Relaxed surfaces of YP (Fm-3m)

Miller indices refer to the conventional cell with roughly a = 5.7 Å. A slab's termination, or an adsorbate's site, needn't be the most stable one. Unless it was free, the lattice is the bulk crystal's, which may come from another functional.

A (100) slab (3 P and 3 Y atoms), relaxed in r2SCAN:
6
Lattice="4.0184 0 0 0 4.0184 0 0 0 20.9829" pbc="T T F"
P 2.009 2.009 7.622
Y 0 0 7.741
P 0 0 10.491
Y 2.009 2.009 10.491
Y 0 0 13.242
P 2.009 2.009 13.361

A (100) slab with H added as an adsorbate (1 H, 6 P and 6 Y atoms), relaxed in r2SCAN with the first 8 atoms held:
13
Lattice="4.0184 4.0184 0 -4.0184 4.0184 0 0 0 20.9829" pbc="T T F"
P -2.009 2.009 6.372
P 2.009 2.009 6.372
Y 0 0 6.491
Y 0 4.018 6.491
P 0 0 9.241
Y -2.009 2.009 9.241
Y 2.009 2.009 9.241
P 0 4.018 9.241
Y -0.066 3.996 11.949
Y 3.953 4.041 11.949
P 1.87 6.028 12.142
P 1.951 2.009 12.175
H -1.06 2.009 13.128

A (100) slab with H added as an adsorbate (1 H, 6 P and 6 Y atoms), relaxed in r2SCAN with the first 8 atoms held:
13
Lattice="4.0184 4.0184 0 -4.0184 4.0184 0 0 0 20.9829" pbc="T T F"
P -2.009 2.009 6.372
P 2.009 2.009 6.372
Y 0 0 6.491
Y 0 4.018 6.491
P 0 0 9.241
Y -2.009 2.009 9.241
Y 2.009 2.009 9.241
P 0 4.018 9.241
Y -0.049 3.969 11.93
Y 3.967 3.967 11.956
P 1.933 1.933 12.166
P 1.958 5.977 12.181
H 2.502 2.502 13.368

A (100) slab with H added as an adsorbate (1 H, 6 P and 6 Y atoms), relaxed in r2SCAN with the first 8 atoms held:
13
Lattice="4.0184 4.0184 0 -4.0184 4.0184 0 0 0 20.9829" pbc="T T F"
P -2.009 2.009 6.372
P 2.009 2.009 6.372
Y 0 0 6.491
Y 0 4.018 6.491
P 0 0 9.241
Y -2.009 2.009 9.241
Y 2.009 2.009 9.241
P 0 4.018 9.241
Y 0 0 11.934
Y 0 4.018 11.934
P -2.009 2.009 12.183
P 2.009 2.009 12.216
H 2.009 2.009 13.641

A (100) slab with CO added as an adsorbate (1 C, 1 O, 6 P and 6 Y atoms), relaxed in r2SCAN with the first 8 atoms held:
14
Lattice="4.0184 4.0184 0 -4.0184 4.0184 0 0 0 20.9829" pbc="T T F"
P -2.009 2.009 6.372
P 2.009 2.009 6.372
Y 0 0 6.491
Y 0 4.018 6.491
P 0 0 9.241
Y -2.009 2.009 9.241
Y 2.009 2.009 9.241
P 0 4.018 9.241
Y 0.003 0.003 12.033
Y -0.002 4.017 11.99
P 2.006 2.006 12.124
P 2.007 6.025 12.127
C 3.626 3.626 14.559
O 3.388 3.388 15.637
